Relaxed point defects in Sr3PbO4 (Fmm2)

Each is one defect in a periodic cell, named by the atoms that it adds and removes. Nearby atoms may have rearranged, and its site needn't be the most stable one. Unless it was free, the lattice is the bulk crystal's, which may come from another functional.

One O vacancy (O23Pb6Sr18, charge +2), relaxed in r2SCAN:
47
Lattice="7.406 -5.1536 3.6568 7.406 5.1536 3.6568 -7.406 0 7.3136" pbc="T T T"
O -1.489 -0.002 2.043
O 3.643 -2.458 3.528
O 3.647 2.463 3.526
Pb -0.173 0.005 3.805
Sr 3.858 0.002 3.813
Sr 9.259 -2.422 5.446
Sr 9.258 2.42 5.448
Sr 1.843 -2.562 5.465
Sr 5.584 -2.603 5.481
Sr 1.854 2.556 5.465
Sr 5.579 2.596 5.481
O -1.996 -0.001 5.602
O -5.284 -0.003 5.679
O 2.089 -0.001 5.662
O 5.343 -0.002 5.737
O 9.493 0 5.729
O 3.728 -2.666 7.221
O 7.407 -2.576 7.24
O -0.016 -2.496 7.233
Pb -3.711 -0.01 7.221
O -0.015 2.493 7.228
O 7.409 2.558 7.232
O 3.726 2.66 7.228
Pb 3.681 0.006 7.294
Pb 11.103 0.002 7.298
Sr 0.048 0 7.376
Sr 7.369 -0.004 7.364
Sr 1.863 -2.581 9.108
Sr -1.875 -2.547 9.109
Sr 5.531 -2.537 9.142
Sr -1.866 2.545 9.106
Sr 5.545 2.534 9.132
Sr 1.849 2.577 9.109
O -1.621 -0.001 9.336
O 9.01 -0.004 9.328
O 1.629 -0.001 9.38
O 5.781 0 9.363
O 0.041 -2.691 10.92
O 3.703 -2.53 10.906
Pb -0.004 -0.004 10.921
Sr 3.735 0.003 10.948
Pb 7.415 0.003 10.919
Sr 11.04 -0.001 10.934
O 3.706 2.547 10.896
O 0.038 2.696 10.926
O 5.284 0.002 13.002
Sr 7.275 0 14.434

One O vacancy (O23Pb6Sr18, charge +1, atomic moments summing to 0.4 μB), relaxed in r2SCAN:
47
Lattice="7.406 -5.1536 3.6568 7.406 5.1536 3.6568 -7.406 0 7.3136" pbc="T T T"
O -1.559 0 2.008
O 3.668 -2.476 3.544
Pb 0.13 0.007 3.487
O 3.67 2.473 3.544
Sr -3.694 0 3.694
Sr 3.816 0 3.783
Sr 9.275 -2.444 5.438
Sr 9.269 2.441 5.438
Sr 1.851 -2.571 5.469
Sr 5.57 -2.598 5.485
Sr 1.852 2.566 5.469
Sr 5.573 2.593 5.488
O -5.34 0 5.695
O 2.091 -0.001 5.691
O 5.337 -0.002 5.718
O 9.493 -0.001 5.722
O -2.194 -0.002 5.864
O 3.719 -2.665 7.236
O -0.004 -2.501 7.235
O 7.418 -2.525 7.219
O -0.002 2.495 7.237
O 7.418 2.518 7.221
O 3.716 2.663 7.235
Pb -3.819 -0.007 7.332
Sr -0.001 -0.002 7.313
Pb 3.697 0.002 7.298
Pb 11.109 0 7.302
Sr 7.382 -0.001 7.359
Sr 1.852 -2.576 9.112
Sr 5.561 -2.613 9.134
Sr -1.869 -2.549 9.108
Sr -1.87 2.548 9.104
Sr 1.849 2.575 9.115
Sr 5.562 2.609 9.126
O -1.63 -0.001 9.337
O 1.618 0 9.345
O 5.784 0 9.346
O 9.038 -0.002 9.347
O 0.024 -2.676 10.914
O 3.7 -2.508 10.902
Pb -0.004 -0.002 10.906
Sr 3.733 0 10.941
Pb 7.412 0.003 10.912
O 3.702 2.513 10.904
O 0.021 2.679 10.913
O 5.292 0.001 12.995
Sr 7.288 0.001 14.462

One Sr vacancy (O24Pb6Sr17, charge -2), relaxed in r2SCAN:
47
Lattice="7.406 -5.1536 3.6568 7.406 5.1536 3.6568 -7.406 0 7.3136" pbc="T T T"
O 1.589 -0.128 2.076
O -1.612 0.056 2.051
O 3.714 -2.363 3.579
Sr 3.624 0.108 3.569
Pb 0.024 0.174 3.623
Sr -3.679 0.015 3.69
Sr 7.485 -5.04 3.759
O 3.929 2.583 3.771
Sr 1.838 -2.579 5.396
Sr 5.547 -2.559 5.403
Sr 1.918 2.584 5.425
Sr 5.652 2.576 5.531
Sr 9.246 2.576 5.455
O -2.106 0.007 5.728
O 2.104 0.034 5.68
O 5.341 -0.023 5.692
O -5.32 0.053 5.693
O 9.516 0.136 5.736
O 3.674 -2.632 7.187
O 0.009 -2.469 7.188
Sr 7.517 -0.124 7.22
O 0.053 2.511 7.239
O 7.263 -2.601 7.336
Pb 11.115 -0.115 7.275
Sr -0.023 0.007 7.307
Pb 3.723 -0.047 7.26
Pb -3.734 0.232 7.313
O 7.414 2.333 7.289
O 3.712 2.697 7.251
Sr -1.981 -2.588 9.042
Sr 1.804 -2.585 9.107
Sr 5.584 -2.56 9.112
Sr 5.55 2.512 9.12
Sr -1.828 2.607 9.194
Sr 1.868 2.572 9.174
O 1.59 -0.058 9.334
O -1.625 0.037 9.323
O 5.812 -0.044 9.33
O 9.047 -0.037 9.35
O -0.188 -2.583 10.676
O 3.799 -2.595 10.738
Pb -0.027 -0.216 10.922
Pb 7.397 -0.037 10.919
O 3.683 2.316 10.854
O 0.021 2.789 10.891
Sr 3.576 -0.141 11.08
O 5.307 -0.03 12.98

One Pb vacancy (O24Pb5Sr18, charge -2), relaxed in r2SCAN:
47
Lattice="7.406 -5.1536 3.6568 7.406 5.1536 3.6568 -7.406 0 7.3136" pbc="T T T"
Sr 0.011 -0.002 0.127
O 1.913 -0.001 1.781
O 3.74 -2.494 3.638
O 3.738 2.484 3.639
Sr -3.629 -0.004 3.687
Sr 3.638 -0.005 3.67
Pb 7.412 0.001 3.66
O 9.257 -0.001 5.406
Sr 5.576 -2.61 5.527
Sr 9.223 -2.62 5.518
Sr 1.825 -2.546 5.466
Sr 1.823 2.549 5.465
Sr 5.577 2.612 5.526
Sr 9.224 2.621 5.521
O -5.368 -0.001 5.633
O -1.942 0.001 5.585
O 2.075 0 5.727
O 5.319 0 5.726
O 3.71 -2.654 7.271
O 0.022 -2.5 7.277
O 7.428 -2.4 7.295
Pb -3.707 -0.003 7.306
Sr -0.025 -0.002 7.291
Pb 3.711 -0.004 7.301
Sr 7.43 -0.007 7.323
Pb 11.117 -0.001 7.326
O 7.427 2.392 7.296
O 0.022 2.495 7.28
O 3.71 2.647 7.267
O 12.813 0.001 8.985
Sr 5.621 -2.629 9.102
Sr 1.862 2.591 9.149
Sr 5.616 2.631 9.101
Sr -1.859 -2.573 9.15
Sr 1.86 -2.593 9.15
O -1.734 -0.002 9.238
Sr -1.86 2.57 9.151
O 5.78 0.001 9.339
O 1.606 0 9.357
O 9.049 0.001 9.41
O 0.015 -2.672 10.93
O 3.717 -2.49 10.921
O 3.717 2.489 10.923
O 0.017 2.668 10.929
Sr 3.686 -0.001 10.991
Pb 7.402 -0.003 10.952
O 5.3 0 13.02

One interstitial O atom (O25Pb6Sr18, charge -2), loosely relaxed in r2SCAN:
49
Lattice="7.406 -5.1536 3.6568 7.406 5.1536 3.6568 -7.406 0 7.3136" pbc="T T T"
Sr 0.001 -0.015 0.037
O -1.701 -0.11 1.917
O 1.588 0.042 1.98
O 3.844 -2.628 3.535
O 3.662 2.391 3.515
Pb 0.052 -0.199 3.645
Sr 3.616 -0.082 3.602
Pb 7.379 -0.03 3.692
Sr 5.467 2.573 5.297
O 5.143 -0.237 5.417
Sr 1.744 2.592 5.356
Sr 9.347 2.574 5.419
Sr 5.575 -2.637 5.533
Sr 9.215 -2.534 5.487
O 1.922 0.06 5.498
Sr 2.011 -2.534 5.628
O 9.492 0.044 5.629
O -5.263 -0.03 5.777
O -2.03 -0.024 5.784
O 7.381 -2.31 7.216
Pb 3.875 0.308 7.238
O 3.195 2.669 7.193
O 3.791 -2.869 7.344
Pb -3.664 0.018 7.341
Pb 11.088 0.105 7.286
O 5.625 1.599 7.322
O -0.08 2.505 7.27
O 0.132 -2.436 7.353
Sr 0.137 0.029 7.374
Sr 7.436 0.172 7.375
O 8.023 2.76 7.356
Sr 3.773 5.023 7.359
Sr -1.763 -2.596 9.145
Sr 1.933 -2.6 9.136
Sr 5.565 -2.592 9.091
Sr -1.88 2.548 9.124
Sr 1.832 2.549 9.17
O -1.567 -0.018 9.34
O 1.64 -0.012 9.448
O 9.011 0.042 9.399
Sr 5.689 2.589 9.35
O 5.788 -0.136 9.58
O 0.041 -2.68 10.896
O 3.711 -2.545 10.93
O 3.751 2.449 10.908
O -0.019 2.642 10.908
Pb 7.461 -0.157 11.018
Sr 3.727 -0.036 11.003
O 5.331 -0.024 13.047

One interstitial Sr atom (O24Pb6Sr19, charge +2), loosely relaxed in r2SCAN:
49
Lattice="7.406 -5.1536 3.6568 7.406 5.1536 3.6568 -7.406 0 7.3136" pbc="T T T"
O 1.699 0.164 1.769
Pb 0.019 0.506 3.136
O 3.697 -2.376 3.558
O 3.686 2.596 3.596
Sr -3.614 -0.067 3.748
Sr 3.653 0.069 3.658
Pb 7.399 0.06 3.822
Sr 9.313 -2.463 5.33
Sr 5.567 -2.429 5.294
O 5.762 -5.012 5.448
Sr 2.262 -2.996 5.412
Sr 0.031 -1.225 5.371
Sr 1.882 2.529 5.544
Sr 5.589 2.58 5.522
Sr 9.266 2.59 5.482
O -2.002 -0.072 5.671
O 2.059 -0.089 5.688
O -5.244 0.01 5.677
O 9.49 0.024 5.709
O 5.243 0.055 5.733
O 7.422 -2.431 7.025
O 3.806 -2.685 7.214
O -0.024 -2.446 7.338
Pb 3.651 -0.15 7.263
Pb 11.14 -0.133 7.281
Sr 7.408 -0.027 7.348
Pb -3.693 0.057 7.296
O 7.422 2.395 7.305
O 0.003 2.499 7.281
O 3.688 2.637 7.262
Sr -0.045 0.138 7.842
Sr -1.906 -2.575 9.127
Sr 1.834 -2.589 9.098
Sr 5.573 -2.635 9.134
Sr 5.184 2.194 9.147
Sr -1.885 2.602 9.198
Sr 1.831 2.616 9.223
O 5.782 -0.143 9.383
O 9.021 -0.15 9.408
O 1.603 0.026 9.541
O -1.658 0.062 9.549
O 0.017 -2.616 10.853
O 3.743 -2.593 10.866
O 3.637 2.389 10.933
O -0.017 2.665 10.928
Pb 7.403 -0.124 10.958
Sr 3.658 -0.071 11.052
O 5.291 -0.041 13.005
Sr 7.41 0.045 14.462

One interstitial Sr atom (O24Pb6Sr19, charge +1, atomic moments summing to 0.6 μB), loosely relaxed in r2SCAN:
49
Lattice="7.406 -5.1536 3.6568 7.406 5.1536 3.6568 -7.406 0 7.3136" pbc="T T T"
O 1.924 0.025 1.763
Pb -0.082 0.579 2.806
O 3.726 -2.388 3.63
O 3.709 2.592 3.625
Sr 3.649 0.067 3.67
Pb 7.418 -0.017 3.796
Sr 0.147 -1.028 5.175
Sr 9.315 -2.495 5.364
Sr 5.488 -2.407 5.367
Sr 2.191 -3.023 5.508
O 9.318 -0.03 5.49
Sr 1.862 2.545 5.528
Sr 5.615 2.546 5.516
Sr 9.256 2.582 5.509
O -1.916 -0.044 5.631
O -5.302 0.01 5.66
O 2.122 0.053 5.711
O 5.289 0.03 5.795
O 3.816 -2.796 7.242
O 0.051 -2.358 7.187
Pb 11.09 -0.128 7.296
Pb 3.671 0.019 7.323
Sr 7.419 -0.028 7.349
Pb -3.707 0.061 7.309
O 7.47 2.37 7.338
O 0.001 2.538 7.331
O 3.731 2.513 7.346
O 7.474 -2.416 7.357
Sr 3.823 5.019 7.434
Sr -0.089 0.128 7.798
O 12.775 -0.109 8.999
Sr 1.867 -2.57 9.061
Sr 5.573 -2.636 9.117
Sr -1.915 -2.548 9.149
Sr -1.882 2.598 9.221
Sr 1.858 2.597 9.247
Sr 5.35 2.284 9.261
O 5.783 -0.112 9.39
O -1.758 0.056 9.444
O 9.044 -0.162 9.501
O 1.594 0.036 9.492
O 0.022 -2.568 10.797
O 3.711 -2.584 10.906
O 0.005 2.714 10.945
Pb 7.391 -0.164 10.991
Sr 3.658 -0.078 11.022
O 3.672 2.386 10.973
O 5.253 -0.02 13.02
Sr 7.389 0.044 14.407

One interstitial Pb atom (O24Pb7Sr18, charge +4), relaxed in r2SCAN:
49
Lattice="7.406 -5.1536 3.6568 7.406 5.1536 3.6568 -7.406 0 7.3136" pbc="T T T"
O 1.695 0.03 1.987
O 3.707 -2.656 3.624
Sr 3.746 0.02 3.642
Pb 0.051 0.167 3.567
O 3.765 2.761 3.644
O 7.397 -2.614 3.696
Sr -3.645 0.038 3.712
Pb 7.487 0.001 3.73
O 1.638 0.034 5.064
Sr 1.713 -2.847 5.201
Sr 9.38 2.607 5.358
Sr 5.719 2.76 5.367
Sr 9.34 -2.606 5.455
Sr 5.511 -2.511 5.472
O 5.511 0.067 5.462
Sr 1.986 2.528 5.521
O -5.243 -0.034 5.805
O 9.698 0.03 5.816
O -2.007 0.16 5.756
O 0.452 -2.047 7.228
Pb 2.515 -0.691 7.165
Sr 7.746 -0.252 7.244
O 7.432 -2.677 7.288
O 3.641 -2.638 7.311
Sr -7.318 0.018 7.315
Pb 11.273 -0.004 7.257
O 0.143 2.7 7.323
O 3.857 2.749 7.273
Pb -3.678 0.101 7.366
O 7.044 2.076 7.41
Sr -0.28 0.28 7.53
Pb 4.925 0.772 7.533
O 12.667 0.095 8.862
Sr 5.539 -2.532 9.137
Sr -1.805 -2.561 9.231
O 9.291 -0.118 9.184
Sr 2.023 2.58 9.195
Sr -1.789 2.66 9.201
Sr 1.813 -2.715 9.303
O 1.784 -0.017 9.305
Sr 5.787 2.923 9.426
O 5.947 -0.101 9.561
O -1.554 0.04 9.562
O 0.094 2.681 10.928
O 3.741 -2.542 10.977
Pb 7.607 -0.153 10.952
Sr 3.818 -0.002 10.973
O 3.842 2.493 10.989
O 5.434 0.019 13.034

One interstitial Pb atom (O24Pb7Sr18, charge +2), loosely relaxed in r2SCAN:
49
Lattice="7.406 -5.1536 3.6568 7.406 5.1536 3.6568 -7.406 0 7.3136" pbc="T T T"
O -1.622 -0.031 2.043
O 1.586 0.044 2.045
Sr 3.717 -0.02 3.477
O 3.731 -2.502 3.564
Pb 0.03 0.138 3.63
O 3.701 2.514 3.631
Sr 7.378 -5.088 3.737
Pb 7.412 -0.055 3.667
Sr -3.689 0.015 3.713
O 7.342 2.749 3.663
Sr 1.85 -2.758 5.317
Sr 5.613 -2.712 5.338
O 5.432 -0.155 5.42
O 2.015 -0.12 5.407
Sr 9.239 -2.601 5.545
Sr 1.884 2.574 5.527
Sr 5.584 2.557 5.511
Sr 9.217 2.572 5.508
O -5.312 0.136 5.749
O -2.083 0.163 5.794
O 9.445 -0.06 5.916
Pb 3.694 -0.546 6.714
O 3.727 -2.743 7.075
O 0.126 -2.421 7.248
O 7.414 2.365 7.244
O 7.404 -2.611 7.26
Sr 7.367 -0.082 7.32
Pb -3.705 0.138 7.335
O 0.013 2.561 7.306
O 3.721 2.758 7.275
Sr 0.106 0.09 7.433
Pb 11.12 -0.087 7.491
Pb 3.832 1.121 8.921
Sr -1.845 -2.573 9.099
Sr 1.86 -2.525 9.144
Sr 5.989 3.034 9.118
Sr 5.589 -2.546 9.204
Sr -1.849 2.559 9.23
O -1.526 0.002 9.347
O 5.864 -0.038 9.347
O 1.719 0.087 9.343
Sr 1.564 2.912 9.252
O 8.992 -0.07 9.417
O 0.038 -2.563 10.891
O 3.709 -2.514 10.952
Pb 7.398 0.056 10.958
O 3.671 2.434 10.985
Sr 3.644 -0.13 11.518
O 5.323 -0.017 13.205

One interstitial Pb atom (O24Pb7Sr18, charge +3, atomic moments summing to 0.9 μB), loosely relaxed in r2SCAN:
49
Lattice="7.406 -5.1536 3.6568 7.406 5.1536 3.6568 -7.406 0 7.3136" pbc="T T T"
O 1.631 0.014 2.019
O 3.744 -2.461 3.609
Sr 3.76 0.038 3.641
Pb 0.079 0.151 3.649
O 7.44 -2.616 3.686
Sr -3.615 0.023 3.706
O 3.789 2.592 3.669
Sr 1.801 -2.846 5.246
O 1.791 0.068 5.208
O 9.284 0.003 5.348
O 5.78 0.022 5.368
Sr 9.368 2.596 5.409
Sr 5.74 2.773 5.354
Sr 5.562 -2.552 5.452
Sr 9.346 -2.614 5.458
Sr 2.01 2.556 5.554
O -5.288 -0.038 5.733
O -2.056 0.146 5.791
O 3.67 -2.665 7.236
O 0.489 -2.032 7.209
Pb 2.553 -0.675 7.226
O 7.46 -2.665 7.325
Sr 7.871 -0.243 7.264
Pb 11.239 -0.005 7.317
O 0.098 2.703 7.33
Pb -3.713 0.072 7.357
Pb 5.034 0.724 7.449
O 7.113 2.07 7.409
O 3.901 2.709 7.355
Sr -0.268 0.282 7.49
O 12.886 0.08 8.967
Sr 5.534 -2.521 9.139
Sr 2.004 2.597 9.204
Sr -1.834 2.651 9.204
Sr 1.798 -2.733 9.293
Sr -1.84 -2.553 9.253
O 1.726 0.03 9.326
O 9.132 -0.115 9.437
O -1.664 0.042 9.392
Sr 5.796 2.887 9.417
O 5.833 -0.042 9.493
O 3.74 -2.525 10.949
O 0.114 2.655 10.944
Sr 0.037 -5.131 10.978
Pb 7.507 -0.128 11.008
Pb 0.067 0.031 10.995
Sr 3.763 0.014 11.012
O 3.844 2.54 10.989
O 5.385 0.009 13.043

One interstitial Pb atom (O24Pb7Sr18, charge +1, atomic moments summing to 0.7 μB), loosely relaxed in r2SCAN:
49
Lattice="7.406 -5.1536 3.6568 7.406 5.1536 3.6568 -7.406 0 7.3136" pbc="T T T"
Sr 0.004 0.022 0.058
O -1.751 -0.027 1.874
O 1.558 0.021 2.068
Sr 3.706 0.014 3.362
O 3.733 -2.511 3.605
O 3.725 2.488 3.644
Sr -3.667 0.001 3.728
Pb 7.421 0.005 3.678
Pb -0.013 0.095 3.674
O 7.391 2.693 3.684
Sr 1.714 -2.817 5.407
Sr 5.69 -2.738 5.377
O 5.671 -0.026 5.394
O 1.689 0.11 5.378
Sr 9.269 -2.557 5.517
Sr 1.871 2.603 5.499
Sr 5.574 2.568 5.519
Sr 9.204 2.575 5.579
O 9.392 -0.006 5.794
O -5.294 0.073 5.765
O -2.07 0.113 5.845
Pb 3.65 -0.724 6.285
O 7.417 -2.59 7.271
O 0.113 -2.371 7.31
Sr 7.362 -0.079 7.335
O 7.383 2.389 7.337
O 3.692 2.748 7.273
O 3.755 -2.767 7.374
Pb -3.704 0.062 7.362
Sr 0.091 0.117 7.414
O 0.027 2.624 7.366
Pb 11.128 -0.033 7.453
Pb 3.855 0.826 8.527
Sr -1.779 -2.555 9.165
Sr 5.546 -2.557 9.222
Sr 1.902 -2.524 9.174
Sr -1.844 2.602 9.213
O -1.568 0.022 9.344
O 1.783 0.102 9.255
Sr 1.743 2.794 9.313
Sr 5.796 2.902 9.297
O 5.904 -0.07 9.412
O 9.019 -0.06 9.462
O 0.048 -2.624 10.944
O 3.725 -2.379 10.988
Pb 7.428 -0.078 11.039
O 3.733 2.642 11.038
Sr 3.676 0.038 11.393
O 5.328 0.011 13.166

O in place of one Sr atom (O25Pb6Sr17, charge +2), loosely relaxed in r2SCAN:
48
Lattice="7.406 -5.1536 3.6568 7.406 5.1536 3.6568 -7.406 0 7.3136" pbc="T T T"
O 1.616 -0.148 2.006
O -1.527 -0.016 2.147
Pb 0.16 -0.19 3.547
Sr 3.654 0.135 3.53
Sr 7.466 -5.056 3.722
O 3.776 -2.34 3.672
Sr -3.622 0.021 3.666
O 3.941 2.686 3.793
O 1.569 -0.023 5.188
O 8.914 0.157 5.17
Sr 1.832 2.586 5.435
Sr 9.389 2.61 5.376
Sr 2.026 -2.555 5.477
Sr 5.698 -2.522 5.5
Sr 5.669 2.594 5.474
O 5.551 0.047 5.588
O -5.383 0.081 5.645
O -1.977 0.01 5.65
O 7.985 -2.173 6.813
Pb 10.847 -0.361 7.018
Pb -3.703 0.244 7.24
O 0.08 -2.592 7.272
O 3.795 -2.585 7.296
Sr 0.019 -0.004 7.288
Pb 3.918 0.064 7.252
Sr 7.467 0.165 7.29
O 0.083 2.49 7.297
O 3.784 2.607 7.283
O 7.465 2.733 7.359
O 7.203 -3.144 7.586
O 5.5 0.026 8.943
Sr 1.89 -2.542 9.143
Sr 1.889 2.585 9.136
Sr -1.96 -2.587 9.158
Sr 5.552 -2.533 9.189
Sr -1.728 2.618 9.171
Sr 5.518 2.612 9.194
O 1.635 -0.02 9.349
O 9.052 0.034 9.402
O -1.528 0.073 9.496
O 3.84 -2.632 10.832
O -0.106 -2.384 10.794
Pb 0.089 -0.171 10.911
Sr 3.645 -0.096 10.939
O 3.746 2.345 10.914
O 0.07 2.69 10.948
Pb 7.484 0.133 10.959
O 5.214 -0.036 13.063

O in place of one Sr atom (O25Pb6Sr17, charge -2), loosely relaxed in r2SCAN:
48
Lattice="7.406 -5.1536 3.6568 7.406 5.1536 3.6568 -7.406 0 7.3136" pbc="T T T"
O -1.647 -0.088 2.337
O 1.772 -0.075 2.41
O 3.775 -2.562 3.576
O 3.704 2.473 3.554
O 7.413 -2.181 3.69
Sr 3.845 -0.053 3.734
Pb 0.032 -0.094 3.777
Sr 5.659 -2.846 5.423
Sr 9.199 -2.841 5.429
Sr 1.878 2.512 5.445
Sr 5.625 2.683 5.44
Sr 1.894 -2.619 5.48
O -5.14 -0.064 5.526
Sr 9.25 2.689 5.47
O 2.146 -0.045 5.747
O 5.365 0.024 5.749
O 9.436 0.008 5.702
O -2.078 -0.048 5.784
O 3.722 -2.728 7.198
O 7.425 -2.558 7.234
O 0.009 -2.525 7.24
Pb 11.121 -0.057 7.166
O -0.014 2.494 7.188
O 3.706 2.584 7.224
Pb -3.747 -0.069 7.267
Sr 7.414 -0.053 7.267
Pb 3.737 -0.023 7.313
O 7.427 2.46 7.255
Sr 3.698 5.093 7.277
Sr -0.004 -0.026 7.371
Sr 5.509 -2.638 9.093
Sr 5.548 2.534 9.144
Sr -1.866 2.655 9.111
Sr 1.8 2.674 9.129
Sr -1.788 -2.776 9.17
Sr 1.747 -2.801 9.186
O 9.022 -0.059 9.327
O 5.804 -0.049 9.336
O -1.647 0.072 9.301
O 1.576 0.092 9.297
O -0.024 -3.708 10.823
O 3.649 -2.55 10.846
Pb 7.391 -0.093 10.936
Sr 3.548 -0.043 10.891
Pb -0.024 0.232 10.909
O -0.007 2.536 10.889
O 3.697 2.473 10.876
O 5.089 -0.06 12.747

O in place of one Sr atom (O25Pb6Sr17, charge -4), loosely relaxed in r2SCAN:
48
Lattice="7.406 -5.1536 3.6568 7.406 5.1536 3.6568 -7.406 0 7.3136" pbc="T T T"
O 1.955 -0.222 1.843
O -1.775 -0.024 2.008
Pb 0.224 0.631 3.29
O 3.7 -2.362 3.551
Sr 3.653 0.128 3.605
Sr 7.527 -4.833 3.726
Sr -3.555 0.013 3.753
O 3.958 2.581 3.845
Sr 1.815 -2.588 5.326
O 7.609 -3.062 5.395
Sr 5.354 -2.587 5.367
Sr 9.198 2.551 5.442
Sr 5.731 2.635 5.554
O -1.946 0.01 5.676
O 5.337 -0.047 5.7
O -5.26 0.075 5.696
O 9.536 0.131 5.657
Sr 1.984 2.624 5.656
O 2.146 0.021 5.751
O 0.063 -2.509 7.041
Sr 7.556 -0.275 7.073
O 3.734 -2.631 7.228
Pb 11.102 -0.18 7.281
Sr 0.009 -0.017 7.294
Pb 3.774 -0.044 7.315
O 7.463 2.204 7.278
Pb -3.717 0.239 7.375
O 3.783 2.687 7.357
O 0.051 2.451 7.477
O 7.496 -2.418 8.007
Sr 1.945 -2.583 9.01
Sr -2.128 -2.548 8.967
Sr 5.602 2.519 9.071
Sr 1.844 2.608 9.245
Sr 5.642 -2.562 9.286
O 1.636 -0.058 9.331
Sr -1.757 2.616 9.278
O 5.787 -0.007 9.421
O -1.644 0.051 9.351
O 9.141 0.038 9.458
O -0.137 -2.538 10.1
O 3.776 -2.585 10.818
O 3.682 2.302 10.798
Pb 0.011 -0.467 10.886
Pb 7.432 0.134 10.93
O 0.029 2.868 10.964
Sr 3.591 -0.139 11.066
O 5.288 -0.013 12.993

O in place of one Sr atom (O25Pb6Sr17, charge -3, atomic moments summing to 0.9 μB), loosely relaxed in r2SCAN:
48
Lattice="7.406 -5.1536 3.6568 7.406 5.1536 3.6568 -7.406 0 7.3136" pbc="T T T"
O 1.988 -0.181 1.87
O -1.713 -0.004 2.098
Pb 0.268 0.667 3.199
O 3.708 -2.346 3.556
Sr 3.687 0.138 3.653
Sr -3.584 0.018 3.762
O 3.96 2.61 3.856
O 7.628 -3.049 5.293
Sr 1.814 -2.581 5.315
Sr 5.358 -2.577 5.362
Sr 9.202 2.55 5.468
Sr 5.737 2.625 5.567
O 5.36 -0.053 5.703
O -2.011 -0.001 5.749
O 2.134 0.024 5.744
O -5.282 0.086 5.706
O 9.563 0.121 5.733
Sr 1.995 2.61 5.655
O 0.059 -2.53 7.032
Sr 7.563 -0.259 7.117
O 3.737 -2.616 7.224
Pb 11.135 -0.172 7.313
Sr 0.001 -0.027 7.3
Pb 3.777 -0.037 7.297
O 7.454 2.203 7.287
Pb -3.741 0.239 7.366
O 0.053 2.457 7.448
O 3.788 2.691 7.356
O 7.473 -2.51 7.951
Sr 1.931 -2.575 8.988
Sr -2.134 -2.537 8.953
Sr 5.579 2.504 9.089
Sr 1.846 2.598 9.237
Sr 5.618 -2.572 9.292
O 1.655 -0.064 9.332
O -1.678 0.065 9.333
Sr -1.736 2.62 9.277
O 5.78 -0.038 9.399
O 9.12 0.008 9.414
O -0.149 -2.51 10.087
O 3.776 -2.62 10.843
O 3.657 2.267 10.818
Pb 0.005 -0.427 10.86
Pb 7.421 0.115 10.909
Sr 0.087 -4.84 10.973
O 0.044 2.894 10.978
Sr 3.598 -0.156 11.09
O 5.305 -0.01 13.002

O in place of one Pb atom (O25Pb5Sr18, charge -2), loosely relaxed in r2SCAN:
48
Lattice="7.406 -5.1536 3.6568 7.406 5.1536 3.6568 -7.406 0 7.3136" pbc="T T T"
Sr -0.056 -0.006 0.204
O 2.174 -0.004 1.561
O 1.065 0.001 2.586
O 7.405 -2.692 3.669
O 3.693 -2.485 3.67
Sr -3.673 -0.004 3.681
Sr 3.565 -0.005 3.735
Pb 7.389 -0.004 3.693
O 3.692 2.474 3.674
O 7.406 2.68 3.662
O 9.173 -0.003 5.386
Sr 1.787 -2.542 5.505
Sr 1.784 2.534 5.506
Sr 9.155 -2.651 5.59
Sr 5.543 -2.607 5.564
O -5.356 0 5.601
O -1.933 -0.004 5.585
Sr 5.545 2.601 5.562
Sr 9.151 2.645 5.591
O 5.272 -0.003 5.742
O 2.058 -0.004 5.813
Pb -3.565 -0.006 7.177
O 3.685 -2.652 7.296
O -0.001 -2.504 7.316
O 7.373 -2.366 7.346
Pb 11.066 -0.004 7.343
O 7.37 2.357 7.348
O -0.002 2.491 7.32
O 3.687 2.644 7.292
Sr -0.005 -0.007 7.351
Pb 3.695 -0.006 7.357
Sr 7.403 -0.006 7.366
O 12.71 -0.003 8.983
Sr 5.606 -2.594 9.125
Sr 5.602 2.588 9.127
Sr -1.897 -2.56 9.18
Sr 1.846 -2.608 9.195
O -1.778 -0.002 9.205
Sr -1.903 2.558 9.18
Sr 1.851 2.607 9.193
O 1.588 0 9.396
O 5.769 -0.002 9.387
O 9.026 -0.002 9.45
O 3.736 -2.494 10.924
O 3.736 2.483 10.93
Sr 3.657 -0.007 11.028
Pb 7.394 -0.005 11.01
O 5.275 0 13.069

O in place of one Pb atom (O25Pb5Sr18, charge -4), loosely relaxed in r2SCAN:
48
Lattice="7.406 -5.1536 3.6568 7.406 5.1536 3.6568 -7.406 0 7.3136" pbc="T T T"
O 1.874 0.131 1.413
O 4.042 -2.659 3.638
O 3.585 2.357 3.574
Sr 7.316 -5.101 3.672
Sr 3.457 -0.124 3.726
Sr -3.568 0.007 3.685
Pb 7.352 0 3.676
O 1.516 -1.239 3.911
Sr 5.388 2.566 5.361
Sr 9.214 -2.605 5.492
O 9.244 0.05 5.456
O -1.877 0.058 5.509
Sr 1.794 2.558 5.458
Sr 5.6 -2.608 5.56
O -5.294 0.01 5.588
Sr 1.888 -2.508 5.66
O 5.178 -0.119 5.676
Sr 8.921 2.768 5.652
O 2.108 0.233 6.148
O 6.879 2.132 7.051
O 0.01 -2.429 7.3
O 7.414 -2.417 7.297
Pb -3.743 -0.054 7.294
Sr -0.035 0.051 7.285
Pb 11.097 0.198 7.307
O -0.05 2.57 7.307
O 3.644 2.702 7.257
O 3.756 -2.662 7.353
Sr 7.451 -0.038 7.355
Pb 3.825 0.171 7.426
O 12.811 0.003 8.95
Sr 5.686 2.705 9.019
Sr 5.586 -2.593 9.117
Sr -1.845 -2.515 9.08
Sr -1.972 2.547 9.139
Sr 1.884 -2.546 9.17
Sr 1.826 2.605 9.159
O -1.689 0.002 9.261
O 1.577 0.039 9.417
O 5.85 0.004 9.448
O 9.034 0.007 9.431
O 3.715 2.565 10.848
O -0.107 2.749 10.834
O 0.019 -2.593 10.883
O 3.689 -2.384 10.904
Pb 7.42 -0.03 11.005
Sr 3.636 0.088 11.03
O 5.25 0.016 12.976
